Relaxed structures from a DFT study of a Si dangling bond (backed by three Si) near the interface of HfO2 on Si(001)

They can include metastable forms and reference structures, such as a clean host or a free molecule. Learned potentials proposed many of the starting structures, and made any amorphous part.

A reaction's end (H5Hf39O90Si104, charge +1), relaxed in r2SCAN:
238
Lattice="10.8885 0 0 0 10.8885 0 -0.3885 -0.5417 31.6355" pbc="T T T"
O 6.62 9.662 0.044
O 1.443 9.411 0.129
O 1.285 4.19 0.272
Si 7.723 8.431 0.384
Si 0.224 10.485 0.382
Si 2.461 3.066 0.538
Si 5.53 10.814 0.536
Si 0.115 5.271 0.627
Si 7.282 3.129 0.689
Si 5.833 5.045 0.723
Si 2.52 8.294 0.656
H 8.861 3.467 0.829
Si 1.289 1.321 1.674
Si 9.426 9.475 1.71
Si 4.035 4.088 1.934
Si 1.269 6.819 1.947
Si 6.756 6.839 1.883
Si 4.031 9.564 1.884
Si 6.662 1.348 2.021
Si 9.573 4.199 2.132
Si 2.61 0.029 3.183
Si 8.157 -0.032 3.183
Si 10.835 2.574 3.215
Si 5.344 8.153 3.239
Si 10.716 8.156 3.211
Si 2.661 5.458 3.264
Si 8.045 5.502 3.325
Si 5.271 2.685 3.35
Si 1.226 9.534 4.539
Si 9.44 1.308 4.614
Si 1.277 4.047 4.561
Si 6.676 4.075 4.632
Si 3.979 6.82 4.63
Si 6.737 9.524 4.552
Si 3.918 1.321 4.656
Si 9.453 6.812 4.66
Si 5.347 -0.036 5.936
Si 8.063 2.695 5.946
Si 10.811 5.405 5.949
Si 2.58 8.174 5.934
Si 10.782 -0.039 5.97
Si 2.586 2.706 5.988
Si 5.321 5.442 5.987
Si 8.05 8.17 5.964
Si 1.224 1.343 7.326
Si 6.687 1.334 7.312
Si 3.956 4.069 7.341
Si 9.424 4.061 7.296
Si 1.255 6.785 7.322
Si 6.691 6.81 7.317
Si 3.966 9.506 7.291
Si 9.408 9.507 7.339
Si 2.607 -0.019 8.642
Si 8.062 5.434 8.636
Si 8.035 -0.026 8.693
Si 5.322 2.692 8.681
Si 10.758 2.706 8.674
Si 2.599 5.427 8.706
Si 5.303 8.144 8.665
Si 10.759 8.13 8.684
Si 3.93 1.328 10.03
Si 9.401 1.356 10.031
Si 6.701 4.089 9.993
Si 9.396 6.761 10.044
Si 1.256 9.508 10.004
Si 6.641 9.498 10.042
Si 1.22 4.052 10.056
Si 3.975 6.785 10.054
Si -0.095 -0.006 11.35
Si 5.261 -0.033 11.399
Si 2.577 2.679 11.412
Si 8.05 2.75 11.361
Si -0.134 5.411 11.424
Si 5.339 5.399 11.391
Si 7.978 8.089 11.377
Si 2.596 8.154 11.381
Si 6.607 1.433 12.641
Si 9.383 9.499 12.596
Si 3.967 4.037 12.739
Si 1.27 6.775 12.739
Si 1.221 1.327 12.806
Si 9.392 4.06 12.808
Si 6.651 6.729 12.821
Si 3.909 9.488 12.803
Si 8.008 0.044 13.816
Si 10.71 8.15 13.966
Si 5.292 2.696 14.148
Si 2.669 5.414 14.106
Si 2.563 -0.031 14.204
Si -0.106 2.723 14.179
Si 8.015 5.364 14.217
Si 5.239 8.081 14.152
Si 6.696 9.595 15.155
Si 9.252 1.321 15.307
Si 9.483 6.767 15.413
Si 1.137 9.42 15.438
Si 1.326 4.093 15.522
Si 3.976 1.306 15.575
Si 6.612 4.02 15.623
Si 3.937 6.726 15.65
Si 8.116 8.333 16.434
Si 10.332 10.595 16.553
Si 0.348 5.868 16.716
Si 1.994 7.618 16.666
Si 5.56 -0.02 16.753
Si 7.694 2.285 16.801
Si 2.916 2.96 16.9
Si 5.148 5.199 17.108
O 9.184 9.478 17.195
O 6.648 1.096 17.336
O 6.977 7.642 17.324
O 4.033 4.016 17.583
O 10.573 0.432 18.012
H 8.396 2.825 17.99
O 4.995 9.882 17.958
H 2.162 8.051 18.07
O -0.021 5.417 18.223
O 2.352 2.325 18.299
O 5.732 5.757 18.535
Hf 5.954 7.996 19.022
Hf 9.207 10.227 19.288
Hf 0.969 1.392 19.448
O 7.69 8.987 19.398
O 1.641 10.283 19.524
O 3.882 7.873 19.562
Hf 3.643 9.983 19.686
O 10.55 2.835 19.773
O 8.548 6.154 19.829
O 8.059 0.889 19.866
O 4.297 1.046 19.924
Hf 10.081 4.856 19.947
O 5.941 3.007 20.003
Hf 3.911 3.157 20.174
O 10.089 8.735 20.279
Hf 6.794 4.953 20.421
O 2.444 4.542 20.468
O 8.469 3.773 20.628
O 5.451 9.71 20.608
O 6.489 7.134 20.745
O 10.459 0.372 20.771
Hf 6.218 0.878 20.751
O 4.778 5.05 21.03
O 2.055 1.955 21.061
Hf 3.295 6.597 21.11
Hf 8.361 7.843 21.154
Hf 9.174 2.008 21.355
O 0.309 5.268 21.525
Hf 0.823 9.565 21.452
O 1.48 7.633 21.562
O 2.913 10.064 21.62
O 7.572 9.902 21.881
O 7.272 1.944 22.149
O 4.026 2.864 22.22
Hf 1.621 3.794 22.26
O 4.373 7.651 22.306
O 9.092 6.335 22.401
O -0.263 2.815 22.544
O 6.86 4.945 22.471
O 5.219 0.46 22.629
Hf 3.179 0.871 22.712
Hf 5.657 9.087 22.721
O 10.125 8.72 22.82
O 2.998 5.412 22.914
Hf 0.114 6.751 22.979
Hf 4.986 4.51 23.2
O 7.377 7.964 23.244
O 1.013 -0.29 23.264
O 9.172 0.768 23.382
O 2 2.238 23.662
Hf 8.579 9.75 23.695
O 0.815 5.024 24.037
Hf 7.779 6.008 23.996
Hf 0.169 1.464 24.066
Hf 6.753 1.493 24.055
O 1.591 7.7 24.326
O 6.009 3.264 24.382
O 6.616 10.36 24.449
O 3.26 -0.26 24.463
O 5.664 5.99 24.492
O 4.924 8.57 24.724
O 9.881 6.648 24.821
Hf 2.576 5.956 24.918
O 3.623 4.202 25.073
O 8.496 4.415 25.179
Hf 1.605 9.566 25.197
O 5.077 1.358 25.549
O 0.189 2.841 25.523
O 7.962 1.516 25.737
Hf 10.454 4.782 25.736
O 8.815 9.6 25.684
O 0.689 0.388 25.782
Hf 4.781 10.279 25.824
O 7.586 7.01 25.855
Hf 5.607 7.243 26.085
Hf 4.311 2.974 26.419
O 1.352 5.594 26.51
O 3.597 6.784 26.486
Hf 9.355 7.755 26.545
O 0.298 8.697 26.702
O 3.038 9.415 26.701
Hf 7.721 3.299 26.799
O 5.862 4.208 26.877
O 6.176 9.195 27.029
Hf 7.961 -0.112 27.258
Hf 0.417 1.812 27.338
O 2.432 2.684 27.342
O 9.7 3.367 27.337
O 9.852 5.975 27.497
O 4.414 0.336 27.896
O 9.772 0.471 27.853
O 7.052 1.728 27.975
Hf 2.206 6.593 28.07
O 5.996 6.764 28.137
O 8.843 8.874 28.201
O 1.383 0.189 28.52
Hf 3.041 9.872 28.634
O 4.668 2.964 28.742
O 7.759 4.348 28.726
O 3.58 5.281 28.709
Hf -0.135 9.695 28.658
Hf 5.776 4.899 28.854
O 1.605 8.4 28.938
Hf 9.99 4.594 29.002
O 6.931 -0.41 29.128
O 0.447 2.94 29.092
Hf 5.578 1.165 29.231
Hf 2.423 3.592 29.159
O 1.102 5.326 29.183
Hf 6.386 8.519 29.157
O 4.442 8.687 29.41
O 7.514 7.406 30.491
O 10.21 10.204 30.516
O 2.766 2.386 30.719
O 5.351 4.884 30.799
O 4.705 0.252 30.865
H 7.081 2.217 30.857
O 9.747 5.048 30.949
H 2.765 7.049 31.144

A reaction's end (H5Hf39O90Si104, charge +1), relaxed in r2SCAN:
238
Lattice="10.8885 0 0 0 10.8885 0 -0.3885 -0.5417 31.6355" pbc="T T T"
O 6.629 9.649 0.048
O 1.428 9.391 0.128
O 1.262 4.173 0.273
Si 7.723 8.406 0.392
Si 0.22 10.476 0.388
Si 2.436 3.049 0.53
Si 5.516 10.768 0.543
Si 0.051 5.217 0.64
Si 7.668 3.442 0.681
Si 5.844 5.019 0.731
Si 2.485 8.255 0.655
H 7.535 1.872 1.036
Si 1.28 1.312 1.683
Si 9.426 9.459 1.717
Si 4.028 4.082 1.91
Si 1.233 6.779 1.939
Si 6.771 6.818 1.901
Si 4.007 9.524 1.879
Si 9.442 4.101 2.033
Si 6.577 1.206 2.145
Si 2.626 0.033 3.178
Si 10.814 2.594 3.189
Si 5.351 8.139 3.238
Si 10.734 8.157 3.22
Si 8.18 10.811 3.241
Si 5.308 2.754 3.346
Si 2.66 5.452 3.256
Si 8.123 5.527 3.342
Si 1.276 4.032 4.545
Si 1.246 9.54 4.541
Si 3.959 1.328 4.634
Si 9.464 1.318 4.621
Si 6.726 4.117 4.637
Si 3.982 6.811 4.627
Si 6.733 9.493 4.584
Si 9.473 6.839 4.689
Si 5.36 -0.034 5.943
Si 8.077 2.698 5.949
Si -0.057 5.405 5.947
Si 2.592 8.173 5.935
Si 10.8 -0.034 5.975
Si 2.609 2.71 5.968
Si 5.332 5.446 5.989
Si 8.067 8.171 5.997
Si 1.251 1.347 7.32
Si 6.701 1.339 7.317
Si 3.968 4.069 7.338
Si 9.441 4.064 7.296
Si 1.268 6.784 7.325
Si 6.7 6.808 7.331
Si 3.974 9.507 7.293
Si 9.423 9.521 7.353
Si 2.618 -0.019 8.646
Si 8.074 5.429 8.641
Si 8.048 -0.016 8.703
Si 5.332 2.693 8.682
Si 10.779 2.708 8.669
Si 2.613 5.428 8.707
Si 5.314 8.149 8.671
Si 10.771 8.131 8.686
Si 3.941 1.329 10.032
Si 9.418 1.364 10.033
Si 6.712 4.088 9.997
Si 9.406 6.763 10.046
Si 1.266 9.509 10.006
Si 6.652 9.502 10.046
Si 1.233 4.056 10.057
Si 3.986 6.787 10.057
Si -0.085 -0.004 11.352
Si 5.27 -0.031 11.403
Si 2.587 2.68 11.413
Si 8.063 2.753 11.364
Si -0.124 5.413 11.425
Si 5.349 5.401 11.393
Si 7.988 8.09 11.379
Si 2.606 8.155 11.383
Si 6.618 1.435 12.642
Si 9.392 9.502 12.597
Si 3.976 4.039 12.74
Si 1.278 6.777 12.741
Si 1.231 1.328 12.808
Si 9.401 4.064 12.811
Si 6.66 6.731 12.822
Si 3.917 9.49 12.806
Si 8.015 0.044 13.817
Si -0.171 8.152 13.967
Si 5.301 2.697 14.149
Si 2.676 5.414 14.107
Si 2.571 -0.03 14.206
Si -0.098 2.724 14.181
Si 8.023 5.366 14.22
Si 5.245 8.081 14.153
Si 6.701 9.596 15.156
Si 9.258 1.323 15.307
Si 9.489 6.77 15.413
Si 1.143 9.422 15.44
Si 1.332 4.095 15.523
Si 3.982 1.308 15.576
Si 6.618 4.021 15.625
Si 3.943 6.727 15.651
Si 8.12 8.334 16.434
Si 10.335 10.596 16.552
Si 0.353 5.87 16.716
Si 2 7.62 16.666
Si 5.564 -0.019 16.754
Si 7.699 2.285 16.802
Si 2.92 2.962 16.901
Si 5.151 5.199 17.109
O 9.187 9.479 17.196
O 6.654 1.096 17.338
O 6.981 7.642 17.326
O 4.037 4.017 17.587
O 10.572 0.435 18.012
H 8.402 2.824 17.992
O 4.997 9.883 17.958
H 2.166 8.052 18.07
O -0.02 5.42 18.221
O 2.353 2.328 18.301
O 5.734 5.759 18.537
Hf 5.953 7.997 19.021
Hf 9.204 10.23 19.286
Hf 0.966 1.394 19.446
O 7.687 8.991 19.399
O 1.638 10.285 19.522
O 3.88 7.874 19.561
Hf 3.641 9.984 19.683
O 10.546 2.837 19.771
O 8.544 6.158 19.828
O 8.055 0.891 19.866
O 4.292 1.047 19.924
Hf 10.076 4.858 19.942
O 5.936 3.009 20.003
Hf 3.906 3.159 20.169
O 10.086 8.737 20.275
Hf 6.79 4.956 20.421
O 2.438 4.543 20.465
O 8.464 3.775 20.624
O 5.446 9.713 20.609
Hf 6.213 0.882 20.749
O 6.486 7.139 20.747
O 10.455 0.374 20.769
O 4.772 5.052 21.028
O 2.05 1.956 21.059
Hf 3.29 6.598 21.107
Hf 8.359 7.846 21.153
Hf 9.168 2.011 21.351
Hf 0.819 9.565 21.447
O 0.302 5.269 21.521
O 1.473 7.633 21.56
O 2.908 10.066 21.618
O 7.566 9.903 21.882
O 7.268 1.947 22.148
O 4.02 2.865 22.217
Hf 1.615 3.794 22.256
O 4.366 7.652 22.305
O 9.083 6.334 22.4
O -0.268 2.815 22.542
O 6.852 4.945 22.471
O 5.215 0.464 22.628
Hf 3.176 0.873 22.708
Hf 5.651 9.086 22.718
O 10.114 8.719 22.815
O 2.991 5.412 22.911
Hf 0.105 6.75 22.976
Hf 4.979 4.51 23.198
O 7.37 7.965 23.248
O 1.003 -0.294 23.262
O 9.163 0.77 23.385
O 1.994 2.237 23.658
Hf 8.572 9.751 23.695
O 0.805 5.024 24.032
Hf 7.768 6.01 23.996
Hf 0.162 1.463 24.061
Hf 6.749 1.494 24.053
O 1.582 7.698 24.324
O 6.001 3.263 24.381
O 6.606 10.361 24.449
O 3.253 -0.259 24.459
O 5.653 5.99 24.492
O 4.919 8.567 24.722
O 9.869 6.648 24.818
Hf 2.567 5.953 24.913
O 3.612 4.198 25.068
O 8.484 4.414 25.175
Hf 1.594 9.566 25.187
O 0.18 2.84 25.518
O 5.071 1.358 25.554
O 7.95 1.515 25.74
Hf 10.441 4.779 25.731
O 8.801 9.598 25.685
O 0.679 0.387 25.778
Hf 4.778 10.277 25.816
O 7.574 7.005 25.863
Hf 5.595 7.243 26.088
Hf 4.298 2.973 26.418
O 1.343 5.583 26.503
O 3.586 6.776 26.487
Hf 9.345 7.753 26.544
O 0.287 8.699 26.697
O 3.034 9.405 26.686
Hf 7.705 3.304 26.797
O 5.844 4.215 26.874
O 6.162 9.199 27.033
Hf 7.948 -0.109 27.256
Hf 0.403 1.81 27.332
O 2.419 2.68 27.339
O 9.687 3.362 27.331
O 9.847 5.974 27.491
O 4.397 0.339 27.906
O 9.761 0.467 27.854
O 7.039 1.735 27.978
Hf 2.188 6.578 28.066
O 5.964 6.777 28.149
O 8.831 8.869 28.203
O 1.371 0.181 28.516
Hf 3.018 9.86 28.61
O 4.655 2.965 28.741
O 7.745 4.358 28.71
O 3.568 5.279 28.721
Hf -0.153 9.691 28.661
Hf 5.76 4.902 28.852
O 1.595 8.387 28.929
Hf 9.981 4.59 28.998
O 6.928 -0.403 29.128
O 0.433 2.931 29.087
Hf 5.563 1.165 29.229
Hf 2.409 3.582 29.16
O 1.09 5.313 29.176
Hf 6.382 8.527 29.169
O 4.444 8.747 29.45
O 7.51 7.398 30.492
O 10.205 10.198 30.52
O 2.743 2.366 30.711
O 5.374 4.854 30.803
O 4.786 0.321 30.933
H 7.503 2.477 30.883
O 9.739 5.048 30.933
H 2.747 7.03 31.139

A reaction's end (H5Hf39O90Si104, charge +1), relaxed in r2SCAN:
238
Lattice="10.8885 0 0 0 10.8885 0 -0.3885 -0.5417 31.6355" pbc="T T T"
O 6.615 9.689 0.039
O 1.426 9.419 0.134
O 1.217 4.172 0.286
Si 7.707 8.449 0.397
Si 0.209 10.495 0.39
Si 2.417 3.074 0.542
Si 5.502 10.823 0.512
Si 0.032 5.248 0.621
Si 2.488 8.289 0.667
Si 5.852 5.027 0.772
Si 7.479 3.333 1.305
Si 1.267 1.334 1.692
Si 9.411 9.487 1.723
Si 4.003 4.111 1.921
Si 1.22 6.801 1.936
Si 6.737 6.866 1.895
Si 4.013 9.572 1.881
Si 6.663 1.326 2.014
Si 9.467 4.122 2.076
Si 2.608 0.049 3.183
Si 8.146 -0.032 3.208
Si 10.831 2.616 3.226
Si 5.335 8.179 3.247
Si 10.712 8.172 3.216
Si 5.278 2.735 3.334
Si 2.638 5.474 3.263
Si 8.073 5.555 3.344
Si 1.224 9.553 4.543
Si 9.441 1.333 4.611
Si 1.281 4.051 4.572
Si 6.679 4.127 4.635
Si 3.963 6.839 4.626
Si 6.734 9.528 4.575
Si 3.936 1.332 4.651
Si 9.462 6.85 4.693
Si 5.352 -0.021 5.946
Si 8.057 2.717 5.939
Si 2.573 8.19 5.939
Si 10.776 -0.018 5.971
Si 2.606 2.725 5.988
Si -0.072 5.417 5.956
Si 5.307 5.467 5.993
Si 8.05 8.189 5.991
Si 1.233 1.356 7.32
Si 6.688 1.357 7.316
Si 9.42 4.076 7.295
Si 1.254 6.8 7.329
Si 6.686 6.823 7.328
Si 3.962 9.521 7.294
Si 3.96 4.085 7.352
Si 9.41 9.531 7.352
Si 2.604 -0.007 8.646
Si 8.058 5.443 8.642
Si 8.034 -0.004 8.7
Si 5.324 2.708 8.689
Si 10.761 2.719 8.668
Si 2.597 5.441 8.713
Si 10.758 8.145 8.69
Si 5.3 8.16 8.671
Si 3.929 1.34 10.033
Si 9.405 1.371 10.034
Si 6.704 4.099 10.003
Si 9.393 6.773 10.046
Si 1.256 9.519 10.009
Si 6.64 9.513 10.045
Si 1.217 4.064 10.058
Si 3.975 6.797 10.059
Si -0.096 0.005 11.354
Si 5.258 -0.022 11.402
Si 2.575 2.689 11.414
Si 8.054 2.761 11.367
Si -0.137 5.421 11.426
Si 5.338 5.409 11.396
Si 7.975 8.1 11.379
Si 2.595 8.163 11.385
Si 6.609 1.441 12.642
Si 9.383 9.508 12.597
Si 3.966 4.045 12.742
Si 1.27 6.781 12.741
Si 1.221 1.336 12.809
Si 9.393 4.07 12.813
Si 6.65 6.738 12.824
Si 3.909 9.496 12.806
Si 8.007 0.05 13.817
Si 10.709 8.155 13.966
Si 5.292 2.701 14.148
Si 2.667 5.419 14.11
Si 2.562 -0.024 14.204
Si -0.107 2.731 14.184
Si 8.014 5.371 14.22
Si 5.236 8.086 14.154
Si 6.696 9.598 15.154
Si 9.25 1.327 15.308
Si 9.485 6.77 15.414
Si 1.137 9.424 15.436
Si 1.327 4.096 15.527
Si 3.977 1.308 15.575
Si 6.612 4.022 15.624
Si 3.937 6.73 15.654
Si 8.114 8.333 16.43
Si 10.331 10.597 16.547
Si 0.349 5.87 16.72
Si 1.993 7.624 16.667
Si 5.559 -0.021 16.753
Si 7.691 2.285 16.804
Si 2.918 2.96 16.902
Si 5.147 5.197 17.108
O 9.183 9.479 17.191
O 6.646 1.095 17.34
O 6.977 7.639 17.322
O 4.034 4.016 17.586
O 10.575 0.43 18.009
H 8.391 2.825 17.995
O 4.994 9.876 17.954
H 2.157 8.062 18.07
O -0.018 5.415 18.226
O 2.36 2.318 18.303
O 5.735 5.751 18.538
Hf 5.954 7.983 19.021
Hf 9.211 10.217 19.279
Hf 0.971 1.383 19.443
O 7.691 8.976 19.398
O 1.64 10.273 19.514
O 3.88 7.854 19.556
Hf 3.64 9.965 19.674
O 10.551 2.824 19.771
O 8.546 6.141 19.823
O 8.06 0.875 19.864
O 4.3 1.026 19.926
Hf 10.08 4.842 19.944
O 5.942 2.994 19.993
Hf 3.916 3.137 20.173
O 10.091 8.721 20.266
Hf 6.792 4.936 20.417
O 2.448 4.523 20.469
O 8.467 3.76 20.628
O 5.446 9.686 20.6
Hf 6.219 0.848 20.748
O 6.489 7.122 20.746
O 10.461 0.359 20.762
O 4.779 5.032 21.033
O 2.06 1.94 21.059
Hf 3.292 6.577 21.102
Hf 8.365 7.826 21.141
Hf 9.17 1.992 21.352
Hf 0.822 9.549 21.44
O 0.311 5.254 21.52
O 1.478 7.616 21.558
O 2.909 10.045 21.61
O 7.557 9.896 21.877
O 7.261 1.929 22.145
O 4.043 2.837 22.223
Hf 1.621 3.778 22.257
O 4.367 7.632 22.3
O 9.091 6.317 22.391
O -0.263 2.804 22.537
O 6.858 4.92 22.471
O 5.216 0.427 22.625
Hf 3.176 0.848 22.705
Hf 5.652 9.062 22.714
O 10.119 8.703 22.806
O 3.002 5.393 22.912
Hf 0.113 6.735 22.972
Hf 4.987 4.489 23.203
O 7.379 7.951 23.236
O 1.008 -0.308 23.252
O 9.183 0.745 23.347
O 2 2.217 23.654
Hf 8.576 9.738 23.679
Hf 6.73 1.474 24.043
O 0.818 5.01 24.03
Hf 7.776 5.996 23.984
Hf 0.165 1.447 24.052
O 1.588 7.68 24.323
O 6.021 3.256 24.418
O 3.245 -0.298 24.451
O 5.66 5.975 24.485
O 6.614 10.342 24.459
O 4.923 8.539 24.721
O 9.881 6.635 24.813
Hf 2.578 5.941 24.916
O 3.618 4.181 25.061
O 8.5 4.405 25.155
Hf 1.587 9.545 25.19
O 5.044 1.33 25.506
O 0.191 2.827 25.507
O 7.983 1.502 25.689
Hf 10.454 4.765 25.725
O 8.816 9.576 25.668
O 0.671 0.369 25.769
Hf 4.766 10.25 25.808
O 7.583 6.986 25.851
Hf 5.608 7.217 26.09
Hf 4.31 2.95 26.4
O 1.352 5.58 26.506
O 3.606 6.742 26.499
Hf 9.351 7.733 26.539
Hf 7.701 3.288 26.749
O 0.283 8.685 26.702
O 3.023 9.372 26.688
O 5.843 4.214 26.872
O 6.171 9.177 27.02
Hf 7.942 -0.13 27.21
Hf 0.401 1.794 27.319
O 2.42 2.67 27.32
O 9.681 3.339 27.312
O 9.841 5.949 27.483
O 9.745 0.455 27.842
O 4.375 0.314 27.862
O 6.967 1.699 27.864
Hf 2.207 6.571 28.078
O 6.005 6.748 28.153
O 8.82 8.853 28.192
O 1.363 0.166 28.505
Hf 3.014 9.838 28.617
O 4.638 2.946 28.711
O 7.747 4.283 28.704
Hf -0.165 9.686 28.66
O 3.584 5.283 28.777
Hf 5.768 4.873 28.851
O 1.587 8.373 28.935
Hf 9.983 4.566 28.984
O 6.926 -0.402 29.104
O 0.432 2.915 29.074
Hf 2.413 3.571 29.144
Hf 5.54 1.14 29.18
O 1.094 5.296 29.162
Hf 6.395 8.518 29.151
O 4.445 8.694 29.399
H 7.551 2.445 30.208
O 7.501 7.418 30.504
O 10.195 10.206 30.518
H 7.563 1.823 30.646
O 2.725 2.396 30.721
O 4.694 0.27 30.844
O 5.499 4.685 30.812
O 9.727 5.056 30.91
H 2.743 7.057 31.151

A reaction's end (H5Hf39O90Si104, charge +1), relaxed in HSE06:
238
Lattice="10.8885 0 0 0 10.8885 0 -0.3885 -0.5417 31.6355" pbc="T T T"
O 6.628 9.69 0.117
O 1.45 9.421 0.157
O 1.273 4.183 0.318
Si 7.718 8.456 0.414
Si 0.231 10.492 0.393
Si 2.458 3.073 0.566
Si 0.114 5.278 0.646
Si 5.549 10.849 0.582
Si 5.84 5.057 0.748
Si 2.526 8.313 0.692
Si 7.302 3.154 0.758
H 8.891 3.462 0.841
Si 1.286 1.328 1.696
Si 9.433 9.487 1.727
Si 6.748 6.859 1.901
Si 4.033 9.592 1.91
Si 4.037 4.096 1.954
Si 1.27 6.828 1.964
Si 6.672 1.368 2.078
Si 9.559 4.208 2.147
Si 2.602 0.041 3.207
Si 8.166 -0.028 3.21
Si 10.831 2.584 3.229
Si 10.714 8.162 3.226
Si 2.661 5.466 3.279
Si 8.029 5.513 3.338
Si 5.338 8.169 3.258
Si 5.263 2.699 3.38
Si 9.443 1.319 4.633
Si 1.275 4.053 4.571
Si 3.975 6.83 4.644
Si 1.222 9.54 4.554
Si 6.737 9.53 4.568
Si 3.911 1.33 4.677
Si 6.669 4.087 4.65
Si 9.446 6.817 4.67
Si 5.344 -0.03 5.946
Si 2.574 8.18 5.944
Si 10.781 -0.032 5.983
Si 2.58 2.715 6.002
Si 8.059 2.703 5.955
Si 10.807 5.41 5.954
Si 5.315 5.453 6
Si 8.047 8.175 5.974
Si 1.221 1.349 7.335
Si 6.683 1.341 7.318
Si 3.951 4.077 7.349
Si 9.421 4.067 7.3
Si 1.249 6.79 7.326
Si 6.687 6.817 7.326
Si 3.962 9.512 7.296
Si 9.404 9.512 7.345
Si 2.603 -0.016 8.644
Si 8.057 5.438 8.637
Si 8.029 -0.021 8.695
Si 5.317 2.696 8.683
Si 10.752 2.71 8.676
Si 2.592 5.432 8.709
Si 5.297 8.15 8.668
Si 10.753 8.134 8.685
Si 3.926 1.331 10.028
Si 9.395 1.359 10.029
Si 6.697 4.092 9.991
Si 9.391 6.764 10.041
Si 1.25 9.512 10.001
Si 6.635 9.503 10.04
Si 1.214 4.056 10.054
Si 3.969 6.789 10.053
Si -0.102 -0.004 11.343
Si 5.255 -0.031 11.395
Si 2.57 2.679 11.402
Si 8.045 2.754 11.355
Si -0.141 5.413 11.418
Si 5.332 5.402 11.383
Si 7.971 8.091 11.367
Si 2.589 8.157 11.374
Si 6.602 1.436 12.63
Si 9.376 9.499 12.583
Si 3.96 4.036 12.723
Si 1.264 6.776 12.729
Si 1.215 1.327 12.795
Si 9.386 4.062 12.799
Si 6.645 6.732 12.808
Si 3.902 9.49 12.795
Si 8 0.042 13.799
Si 10.702 8.149 13.949
Si 5.284 2.697 14.129
Si 2.661 5.411 14.087
Si 5.231 8.08 14.136
Si 2.555 -0.031 14.19
Si -0.112 2.723 14.165
Si 8.008 5.367 14.201
Si 6.686 9.595 15.139
Si 9.247 1.317 15.286
Si 9.475 6.771 15.395
Si 1.127 9.416 15.418
Si 1.321 4.093 15.502
Si 3.969 1.308 15.553
Si 6.603 4.022 15.598
Si 3.931 6.718 15.624
Si 8.108 8.338 16.417
Si 10.323 10.59 16.538
Si 1.987 7.609 16.633
Si 5.549 -0.017 16.734
Si 0.338 5.865 16.693
Si 7.684 2.284 16.765
Si 2.911 2.962 16.878
Si 5.142 5.197 17.088
O 9.175 9.479 17.181
O 6.638 1.102 17.299
O 6.972 7.658 17.313
O 4.028 4.017 17.552
O 4.987 9.899 17.948
O 10.572 0.42 17.999
H 8.383 2.818 17.956
H 2.173 8.037 18.036
O -0.038 5.414 18.195
O 2.346 2.321 18.273
O 5.727 5.755 18.512
Hf 5.955 7.996 19.014
Hf 9.205 10.223 19.278
Hf 0.972 1.389 19.43
O 7.695 8.975 19.399
O 1.645 10.287 19.516
O 3.883 7.882 19.555
Hf 3.648 9.988 19.685
O 10.551 2.83 19.763
O 8.553 6.146 19.837
O 8.056 0.877 19.867
O 4.293 1.051 19.938
Hf 10.084 4.849 19.928
O 5.935 3.002 20.02
Hf 3.907 3.161 20.181
O 10.085 8.739 20.278
Hf 6.796 4.951 20.424
O 2.447 4.551 20.469
O 8.472 3.767 20.609
O 5.455 9.717 20.602
O 6.492 7.123 20.727
O 10.462 0.371 20.752
Hf 6.215 0.886 20.754
O 2.056 1.966 21.043
O 4.778 5.049 21.027
Hf 3.298 6.6 21.107
Hf 8.359 7.837 21.149
Hf 9.177 2.006 21.339
Hf 0.819 9.562 21.442
O 0.301 5.263 21.517
O 1.476 7.631 21.558
O 2.905 10.069 21.611
O 7.571 9.885 21.885
O 7.286 1.931 22.154
O 4.01 2.873 22.219
Hf 1.617 3.794 22.254
O 4.377 7.655 22.296
O 9.091 6.337 22.407
O -0.263 2.805 22.536
O 6.859 4.94 22.471
O 5.218 0.467 22.625
Hf 3.175 0.872 22.7
Hf 5.66 9.087 22.719
O 10.127 8.716 22.816
O 2.998 5.418 22.91
Hf 0.112 6.748 22.974
Hf 4.983 4.513 23.197
O 7.375 7.955 23.241
O 1.015 -0.293 23.258
O 9.18 0.753 23.387
O 1.994 2.233 23.646
Hf 8.576 9.741 23.692
O 0.816 5.024 24.033
Hf 7.781 6.001 24
Hf 0.168 1.459 24.058
Hf 6.749 1.488 24.058
O 1.585 7.696 24.325
O 5.978 3.247 24.372
O 6.615 10.355 24.434
O 3.267 -0.263 24.452
O 5.676 5.98 24.494
O 4.934 8.56 24.723
O 9.88 6.634 24.822
Hf 2.57 5.954 24.912
O 3.625 4.209 25.067
O 8.496 4.406 25.191
Hf 1.608 9.568 25.183
O 0.187 2.832 25.519
O 5.086 1.346 25.569
O 7.949 1.508 25.746
Hf 10.455 4.774 25.737
O 8.806 9.588 25.684
O 0.7 0.389 25.771
Hf 4.784 10.267 25.817
O 7.591 7.005 25.855
Hf 5.613 7.234 26.085
Hf 4.319 2.976 26.406
O 1.356 5.586 26.506
O 3.598 6.776 26.483
Hf 9.364 7.749 26.54
O 0.294 8.707 26.692
O 3.043 9.413 26.684
Hf 7.737 3.288 26.822
O 5.875 4.183 26.888
O 6.167 9.175 27.027
Hf 7.977 -0.121 27.266
Hf 0.433 1.805 27.331
O 2.446 2.673 27.34
O 9.719 3.367 27.341
O 9.865 5.969 27.499
O 4.427 0.313 27.911
O 9.79 0.462 27.85
O 7.084 1.716 28.003
Hf 2.216 6.568 28.066
O 5.991 6.746 28.142
O 8.86 8.87 28.196
O 1.394 0.172 28.515
Hf 3.043 9.856 28.613
O 4.678 2.944 28.748
O 7.769 4.34 28.728
O 3.592 5.259 28.709
Hf -0.128 9.687 28.659
Hf 5.779 4.876 28.865
O 1.615 8.379 28.918
Hf 10.01 4.587 29.007
O 6.938 -0.432 29.119
O 0.463 2.929 29.085
Hf 6.376 8.507 29.149
Hf 5.596 1.146 29.237
Hf 2.436 3.572 29.164
O 1.12 5.304 29.183
O 4.445 8.701 29.429
O 7.488 7.436 30.52
O 10.233 10.199 30.523
O 2.755 2.397 30.747
O 5.373 4.85 30.814
O 4.762 0.293 30.908
H 7.112 2.235 30.932
O 9.77 5.043 30.953
H 2.776 7.07 31.182
